Relaxed structures from a DFT study of F on O's site in amorphous In-Zn oxide (In:Zn = 1:5)

They can include metastable forms and reference structures, such as a clean host or a free molecule. Learned potentials proposed many of the starting structures, and made any amorphous part.

A periodic cell (FIn12O77Zn60, charge +1), relaxed in r2SCAN:
150
Lattice="12.2446 0 0 0 12.2446 0 0 0 12.2446" pbc="T T T"
Zn 3.695 5.964 0.033
O 9.173 11.137 0.143
In 9.707 6.094 0.495
Zn 7.386 10.253 0.48
O 5.805 11.203 0.474
Zn 7.747 3.209 0.665
O 3.902 7.867 0.798
In 5.91 1.029 0.901
Zn 11.864 1.607 0.88
O 5.725 3.186 0.981
O 0.643 6.903 1.032
O 10.124 8.064 1.096
O 0.781 0.064 1.19
O 0.98 3.044 1.278
Zn 3.95 11.091 1.299
O 3.878 0.864 1.604
In 5.741 6.782 1.588
Zn 11.848 8.619 1.59
O 1.288 9.651 1.59
Zn 0.352 4.966 1.701
Zn 2.208 7.89 1.685
Zn 2.106 1.554 1.826
O 7.847 6.351 1.819
O 4.069 5.376 2.023
O 10.421 1.17 2.078
O 10.614 5.076 2.151
Zn 8.563 8.169 2.201
In 9.611 11.407 2.195
O 7.92 10.014 2.406
O 8.292 3.173 2.528
Zn 10.234 3.154 2.482
Zn 5.039 3.77 2.743
O 11.11 10.053 2.881
O 6.296 0.661 3.043
O 4.458 10.692 3.131
In 0.776 11.145 3.096
Zn 8.129 5.03 3.252
Zn 6.451 10.949 3.289
O 5.69 7.771 3.416
Zn 2.783 5.698 3.538
O 2.172 0.489 3.598
O 0.926 5.112 3.612
O 2.603 7.674 3.567
Zn 7.785 1.7 3.746
In 4.247 0.624 3.76
Zn 4.089 8.913 3.772
O 8.954 0.093 4.024
O 6.317 4.741 4.008
Zn 11.008 5.822 3.963
Zn 10.66 1.071 4.133
O 9.005 7.827 4.144
O 4.209 2.692 4.157
O 11.087 2.94 4.246
Zn 7.249 8.504 4.36
Zn 10.525 8.986 4.433
O 11.984 12.16 4.684
Zn 5.502 6.313 4.798
Zn 1.209 8.168 4.771
Zn 0.486 3.801 4.942
O 9.287 5.124 4.894
O 11.666 7.402 4.884
O 1.343 10.1 4.99
O 6.942 10.283 5.075
Zn 1.424 0.78 5.301
O 3.761 5.513 5.345
O 7.974 2.499 5.534
Zn 8.636 11.211 5.567
Zn 9.834 3.388 5.701
Zn 6.871 4.054 5.699
O 4.159 8.819 5.768
Zn 8.787 6.734 5.866
F 4.021 11.994 5.919
O 1.63 2.613 5.989
In 3.598 3.426 6.015
O 6.827 7.206 5.997
O 10.167 10.068 6.003
Zn 2.872 10.25 6.162
Zn 12.023 10.829 6.224
Zn 5.907 9.344 6.351
O 11.797 4.706 6.489
Zn 3.429 7.073 6.515
O 1.583 7.703 6.69
Zn 7.121 1.453 6.955
O 5.265 2.26 7.035
In 11.995 6.666 6.964
O 0.901 0.003 7.087
O 10.565 2.246 7.146
O 8.146 12.038 7.229
Zn 0.214 1.781 7.296
O 6.738 4.777 7.473
O 9.938 7.16 7.452
Zn 9.993 9.117 7.685
Zn 6.382 6.845 7.927
Zn 4.799 0.583 8.002
Zn 9.446 0.995 8.137
O 3.361 4.167 8.093
O 6.402 9.062 8.123
O 11.941 9.741 8.073
Zn 11.321 3.899 8.171
O 2.896 10.076 8.157
O 4.202 7.042 8.329
Zn 5.276 3.78 8.413
Zn 8.127 3.969 8.56
Zn 7.514 10.665 8.597
Zn 1.928 11.762 8.631
O 7.866 2.1 8.718
In 1.376 8.662 8.675
Zn 4.513 9.022 8.701
O 3.18 0.976 8.859
O 0.758 6.587 8.95
O 0.454 2.75 9.027
Zn 2.427 2.769 9.083
Zn 2.805 5.825 9.111
O 9.831 4.56 9.183
O 6.064 11.9 9.154
Zn 9.407 6.541 9.292
O 9.17 9.793 9.316
Zn 11.079 10.775 9.507
O 7.439 6.574 9.579
O 10.355 0.277 9.652
Zn 11.979 1.308 10.159
Zn 6.674 1.563 10.168
O 5.919 3.622 10.203
O 1.119 12.208 10.381
O 5.076 9.235 10.533
Zn 6.441 7.87 10.761
O 1.687 8.592 10.763
Zn 5.231 11.223 10.807
Zn 3.027 0.703 10.926
Zn 6.941 5.128 10.883
O 10.417 7.088 10.862
Zn 10.353 3.83 10.963
O 2.363 5.556 11.017
O 2.749 2.709 11.079
In 0.42 6.753 11.102
O 4.99 1.099 11.177
O 11.542 9.945 11.208
Zn 9.399 0.61 11.449
In 9.67 9.094 11.374
Zn 3.454 8.926 11.492
O 10.812 2.053 11.557
Zn 4.592 3.09 11.568
Zn 1.338 3.832 11.672
O 11.891 4.819 11.697
O 8.635 4.546 11.799
O 5.642 6.233 11.812
O 3.175 10.97 11.784
O 7.7 1.484 11.922
O 7.745 8.533 11.999
In 1.039 10.746 11.955

A periodic cell (FIn12O77Zn60, charge +1), relaxed in HSE06:
150
Lattice="12.2446 0 0 0 12.2446 0 0 0 12.2446" pbc="T T T"
Zn 3.69 5.997 0.031
O 9.192 11.148 0.16
In 9.69 6.109 0.5
Zn 7.409 10.275 0.487
O 5.815 11.21 0.469
Zn 7.737 3.209 0.663
O 3.888 7.876 0.802
In 5.905 1.028 0.895
Zn 11.865 1.614 0.882
O 5.719 3.174 0.98
O 0.638 6.918 1.018
O 10.114 8.064 1.088
O 0.774 0.069 1.202
O 0.984 3.046 1.28
Zn 3.963 11.102 1.293
O 3.882 0.87 1.6
In 5.723 6.776 1.601
Zn 11.839 8.638 1.554
O 1.282 9.668 1.591
Zn 0.333 4.979 1.693
Zn 2.192 7.905 1.69
Zn 2.101 1.545 1.836
O 7.829 6.37 1.813
O 4.072 5.381 2.03
O 10.416 1.176 2.071
O 10.596 5.088 2.145
Zn 8.566 8.18 2.2
In 9.619 11.408 2.2
O 7.924 10.023 2.408
O 8.287 3.179 2.526
Zn 10.222 3.163 2.491
Zn 5.037 3.769 2.746
O 11.109 10.058 2.876
O 6.292 0.661 3.034
O 4.465 10.691 3.128
In 0.776 11.141 3.1
Zn 8.124 5.04 3.24
Zn 6.454 10.951 3.295
O 5.691 7.771 3.411
Zn 2.776 5.703 3.547
O 2.187 0.467 3.59
O 0.917 5.113 3.604
O 2.595 7.677 3.567
In 4.251 0.622 3.742
Zn 7.788 1.694 3.736
Zn 4.091 8.911 3.771
O 8.963 0.091 4.017
O 6.318 4.748 4.007
Zn 11.003 5.818 3.966
Zn 10.676 1.066 4.112
O 9.005 7.832 4.14
O 4.215 2.677 4.166
O 11.084 2.941 4.243
Zn 7.248 8.494 4.367
Zn 10.529 8.986 4.433
O 12.003 12.168 4.669
Zn 5.5 6.313 4.794
Zn 1.205 8.164 4.78
Zn 0.486 3.8 4.938
O 9.273 5.123 4.898
O 11.66 7.396 4.893
O 1.335 10.095 4.989
O 6.948 10.273 5.074
Zn 1.45 0.768 5.296
O 3.763 5.5 5.349
O 7.975 2.495 5.525
Zn 8.642 11.209 5.564
Zn 9.836 3.377 5.692
Zn 6.918 4.076 5.688
O 4.154 8.81 5.766
Zn 8.802 6.745 5.865
F 3.999 11.982 5.893
O 1.644 2.611 5.968
In 3.606 3.412 6.014
O 6.83 7.204 5.997
O 10.182 10.072 6.003
Zn 2.866 10.238 6.165
Zn 12.028 10.841 6.218
Zn 5.899 9.343 6.344
O 11.8 4.705 6.49
Zn 3.42 7.067 6.516
O 1.571 7.689 6.697
Zn 7.126 1.461 6.952
O 5.256 2.24 7.047
In 11.995 6.654 6.961
O 0.904 0.008 7.077
O 10.566 2.245 7.146
O 8.147 12.038 7.222
Zn 0.22 1.789 7.275
O 6.748 4.772 7.468
O 9.956 7.166 7.456
Zn 10.031 9.123 7.693
Zn 6.382 6.845 7.927
Zn 4.796 0.589 8.04
Zn 9.445 0.992 8.141
O 3.365 4.148 8.087
O 6.388 9.074 8.117
O 11.955 9.756 8.099
Zn 11.313 3.89 8.17
O 2.877 10.054 8.158
O 4.196 7.029 8.325
Zn 5.286 3.777 8.402
Zn 8.126 3.962 8.571
Zn 7.521 10.663 8.589
Zn 1.907 11.745 8.63
O 7.866 2.097 8.713
In 1.364 8.647 8.675
Zn 4.502 9.004 8.702
O 3.165 0.95 8.872
O 0.748 6.58 8.946
O 0.455 2.741 9.01
Zn 2.426 2.753 9.082
Zn 2.799 5.81 9.108
O 9.831 4.557 9.189
O 6.082 11.907 9.167
Zn 9.408 6.536 9.298
O 9.187 9.79 9.32
Zn 11.088 10.775 9.546
O 7.434 6.578 9.579
O 10.349 0.275 9.658
Zn 11.969 1.312 10.146
Zn 6.689 1.556 10.176
O 5.931 3.629 10.196
O 1.094 12.192 10.38
O 5.057 9.234 10.53
O 1.683 8.558 10.744
Zn 6.44 7.883 10.77
Zn 5.242 11.215 10.808
Zn 3.02 0.696 10.926
Zn 6.929 5.146 10.894
O 10.416 7.084 10.872
Zn 10.358 3.849 10.981
O 2.369 5.547 11.019
O 2.752 2.7 11.072
In 0.425 6.742 11.098
O 4.992 1.09 11.176
O 11.545 9.938 11.252
In 9.674 9.088 11.369
Zn 9.408 0.62 11.464
Zn 4.604 3.069 11.55
Zn 3.434 8.938 11.493
O 10.822 2.062 11.555
Zn 1.356 3.831 11.686
O 11.905 4.825 11.705
O 8.632 4.561 11.812
O 5.641 6.254 11.829
O 3.154 10.973 11.79
O 7.697 1.481 11.931
O 7.754 8.566 11.976
In 1.029 10.772 11.973

A periodic cell (FIn12O77Zn60, charge -1), relaxed in r2SCAN:
150
Lattice="12.2446 0 0 0 12.2446 0 0 0 12.2446" pbc="T T T"
Zn 3.739 5.971 0.016
O 9.405 11.125 0.145
Zn 7.516 10.485 0.192
In 9.601 6.119 0.573
Zn 7.729 3.221 0.698
O 5.825 11.164 0.746
Zn 11.869 1.62 0.843
O 3.914 7.891 0.808
In 5.889 1.025 0.95
O 5.694 3.18 0.919
O 0.663 6.901 1.024
O 0.76 0.066 1.154
O 1.019 3.043 1.201
O 10.105 8.055 1.183
Zn 3.891 11.108 1.364
O 3.873 0.876 1.628
Zn 0.354 4.937 1.619
In 5.726 6.858 1.619
Zn 11.855 8.609 1.595
O 1.284 9.658 1.582
Zn 2.22 7.917 1.688
Zn 2.113 1.588 1.84
O 7.814 6.365 1.904
O 4.066 5.427 2.002
O 10.459 1.19 2.086
O 10.631 5.037 2.1
In 9.629 11.416 2.214
Zn 8.474 8.256 2.26
O 7.946 10.106 2.301
Zn 10.193 3.143 2.475
O 8.256 3.161 2.575
Zn 4.973 3.775 2.669
O 11.131 10.049 2.899
O 6.237 0.705 3.1
Zn 6.399 10.929 3.119
In 0.762 11.161 3.088
O 4.388 10.705 3.188
Zn 8.045 4.998 3.338
O 2.097 0.514 3.538
Zn 2.752 5.732 3.5
O 5.691 7.761 3.491
O 0.906 5.076 3.573
O 2.599 7.709 3.575
Zn 7.763 1.659 3.789
Zn 4.109 8.924 3.843
In 4.186 0.68 3.856
Zn 11.044 5.763 3.931
O 3.916 2.824 3.982
O 8.999 0.104 4.05
Zn 10.706 1.069 4.138
O 6.258 4.593 4.068
O 8.921 7.862 4.188
O 11.013 2.949 4.263
Zn 10.506 8.929 4.397
Zn 7.165 8.509 4.643
O 12.018 12.174 4.722
Zn 5.559 6.231 4.81
Zn 1.202 8.199 4.785
Zn 0.422 3.77 4.915
O 9.336 5.085 4.852
O 11.675 7.365 4.858
O 1.352 10.119 4.993
O 6.939 10.375 4.986
O 3.728 5.64 5.308
Zn 1.539 0.686 5.362
O 7.885 2.336 5.633
Zn 8.665 11.187 5.567
Zn 9.681 3.314 5.689
Zn 6.55 3.734 5.79
O 4.214 9.018 5.832
In 3.441 3.596 5.892
Zn 8.808 6.64 5.864
O 1.562 2.592 5.963
O 6.876 7.071 6.011
O 10.196 10.014 5.97
Zn 2.898 10.45 6.129
Zn 12.017 10.818 6.223
O 11.84 4.668 6.519
Zn 3.507 7.226 6.482
Zn 5.822 9.999 6.466
O 5.135 2.477 6.739
O 1.61 7.686 6.672
Zn 4.009 0.737 6.814
In 12.039 6.626 6.949
Zn 7.051 1.152 7.023
O 0.804 0.011 7.152
Zn 0.142 1.805 7.238
O 10.484 2.245 7.152
O 8.293 11.828 7.345
F 5.63 11.917 7.302
O 9.973 7.063 7.446
O 6.716 4.719 7.491
Zn 10.073 9.022 7.616
Zn 6.397 6.852 7.9
O 3.282 4.217 8.036
O 6.43 9.133 8.044
O 11.99 9.695 8.025
Zn 9.464 0.922 8.154
Zn 11.226 3.887 8.171
O 2.907 10.084 8.153
O 4.22 7.065 8.306
Zn 5.187 3.747 8.365
O 3.258 1.02 8.589
Zn 7.989 3.82 8.634
Zn 1.979 11.782 8.594
O 7.773 1.922 8.722
In 1.421 8.644 8.653
Zn 4.558 9.032 8.656
Zn 7.699 10.487 8.796
O 0.765 6.575 8.938
O 0.422 2.747 8.992
Zn 2.398 2.74 8.959
Zn 2.808 5.841 9.08
O 9.724 4.488 9.206
Zn 9.401 6.508 9.306
O 9.371 9.536 9.335
Zn 11.107 10.684 9.484
O 10.431 0.209 9.649
O 7.436 6.627 9.572
Zn 12.012 1.292 10.133
O 5.948 3.68 10.12
Zn 6.878 1.171 10.256
O 1.232 0.003 10.366
O 7.149 11.438 10.365
O 5.069 9.203 10.508
O 1.739 8.514 10.727
Zn 3.13 0.675 10.766
Zn 6.494 7.911 10.788
O 2.837 2.669 10.947
Zn 6.931 5.163 10.857
O 10.413 6.995 10.927
Zn 10.365 3.865 10.995
O 2.42 5.542 11.001
Zn 5.327 11.099 11.001
O 5.061 0.957 11.098
In 0.443 6.723 11.095
O 11.655 9.847 11.173
Zn 9.427 0.576 11.432
Zn 4.69 3.016 11.429
In 9.756 9.036 11.425
O 10.815 2.051 11.517
Zn 3.458 8.905 11.48
Zn 1.435 3.787 11.59
O 11.99 4.761 11.638
O 8.611 4.556 11.829
O 5.685 6.279 11.845
O 3.209 10.929 11.812
In 1.071 10.778 11.948
O 7.784 8.596 12.018
O 7.755 1.465 12.079

A periodic cell (FIn12O77Zn60, charge -1), relaxed in HSE06:
150
Lattice="12.2446 0 0 0 12.2446 0 0 0 12.2446" pbc="T T T"
Zn 3.734 6 0.016
Zn 7.529 10.499 0.185
O 9.417 11.131 0.158
In 9.585 6.127 0.581
Zn 7.719 3.214 0.693
O 5.829 11.173 0.736
O 3.902 7.896 0.812
In 5.883 1.021 0.946
Zn 11.871 1.634 0.856
O 5.69 3.165 0.91
O 0.661 6.917 1.01
O 0.751 0.075 1.164
O 1.028 3.048 1.204
O 10.098 8.05 1.177
Zn 3.903 11.116 1.363
O 3.878 0.876 1.625
Zn 0.339 4.951 1.613
In 5.71 6.85 1.63
Zn 11.85 8.633 1.55
O 1.284 9.678 1.583
Zn 2.207 7.934 1.693
Zn 2.115 1.581 1.845
O 7.797 6.374 1.901
O 4.067 5.43 2.004
O 10.445 1.194 2.078
O 10.618 5.045 2.091
In 9.631 11.41 2.216
Zn 8.475 8.265 2.252
O 7.947 10.116 2.298
Zn 10.176 3.152 2.49
O 8.247 3.162 2.571
Zn 4.965 3.77 2.665
O 11.129 10.052 2.889
O 6.228 0.707 3.093
Zn 6.407 10.936 3.131
In 0.759 11.155 3.09
O 4.399 10.7 3.188
Zn 8.032 4.997 3.336
O 2.108 0.487 3.523
Zn 2.747 5.737 3.505
O 5.691 7.754 3.487
O 0.897 5.079 3.567
O 2.594 7.711 3.575
In 4.184 0.672 3.848
Zn 7.763 1.649 3.779
Zn 4.114 8.919 3.844
Zn 11.029 5.772 3.924
O 9.002 0.095 4.043
O 3.908 2.811 3.975
Zn 10.709 1.061 4.116
O 6.252 4.587 4.073
O 8.924 7.866 4.18
O 11.003 2.942 4.264
Zn 10.513 8.927 4.394
Zn 7.166 8.494 4.641
O 12.027 12.178 4.702
O 9.33 5.086 4.847
Zn 5.563 6.226 4.809
Zn 1.199 8.192 4.791
Zn 0.406 3.777 4.911
O 11.673 7.359 4.865
O 1.341 10.112 4.989
O 6.954 10.359 4.99
Zn 1.541 0.7 5.34
O 3.728 5.633 5.31
O 7.882 2.325 5.626
Zn 8.683 11.167 5.564
Zn 9.677 3.309 5.686
Zn 6.548 3.72 5.796
O 4.216 9.01 5.831
O 1.564 2.603 5.943
In 3.435 3.596 5.876
Zn 8.818 6.645 5.862
O 6.882 7.067 6.011
O 10.221 10.007 5.971
Zn 2.89 10.428 6.125
Zn 12.026 10.83 6.216
O 11.827 4.666 6.524
Zn 3.496 7.221 6.486
Zn 5.819 10.008 6.461
O 5.105 2.519 6.73
O 1.596 7.674 6.678
Zn 4.027 0.764 6.838
In 12.038 6.612 6.946
Zn 7.105 1.132 7.019
O 0.809 0.022 7.133
Zn 0.147 1.815 7.223
O 10.482 2.241 7.153
O 8.33 11.81 7.347
F 5.659 11.941 7.279
O 9.99 7.068 7.448
O 6.731 4.719 7.488
Zn 10.117 9.025 7.63
Zn 6.405 6.86 7.901
O 3.264 4.222 8.031
O 6.419 9.142 8.041
O 12.008 9.717 8.056
O 2.891 10.07 8.148
Zn 9.481 0.913 8.174
Zn 11.208 3.875 8.173
Zn 5.175 3.797 8.348
O 4.21 7.058 8.304
O 3.247 1.009 8.605
In 1.414 8.634 8.648
Zn 1.963 11.775 8.583
O 7.775 1.898 8.729
Zn 7.959 3.799 8.668
Zn 4.55 9.017 8.657
Zn 7.714 10.471 8.799
O 0.749 6.572 8.933
O 0.419 2.741 8.979
Zn 2.396 2.74 8.958
Zn 2.786 5.84 9.079
O 9.71 4.478 9.215
Zn 9.399 6.499 9.31
O 9.394 9.531 9.346
Zn 11.12 10.677 9.533
O 7.433 6.639 9.577
O 10.439 0.204 9.671
Zn 12.013 1.298 10.129
O 5.963 3.71 10.099
Zn 6.892 1.127 10.262
O 7.149 11.408 10.37
O 1.222 12.237 10.364
O 5.05 9.199 10.507
Zn 3.13 0.681 10.748
O 1.74 8.474 10.7
Zn 6.491 7.925 10.801
O 2.848 2.67 10.939
Zn 6.925 5.191 10.875
O 10.411 6.989 10.938
Zn 10.37 3.882 11.009
O 2.422 5.539 11.006
Zn 5.325 11.086 11.006
O 5.066 0.949 11.092
In 0.445 6.715 11.091
O 11.663 9.838 11.232
Zn 4.718 2.994 11.395
In 9.758 9.026 11.426
Zn 9.45 0.589 11.463
O 10.83 2.064 11.521
Zn 3.436 8.915 11.482
Zn 1.458 3.793 11.608
O 12.003 4.769 11.643
O 8.608 4.567 11.844
O 3.193 10.928 11.816
O 5.682 6.3 11.863
O 7.796 8.611 12.009
In 1.066 10.813 11.967
O 7.751 1.456 12.082
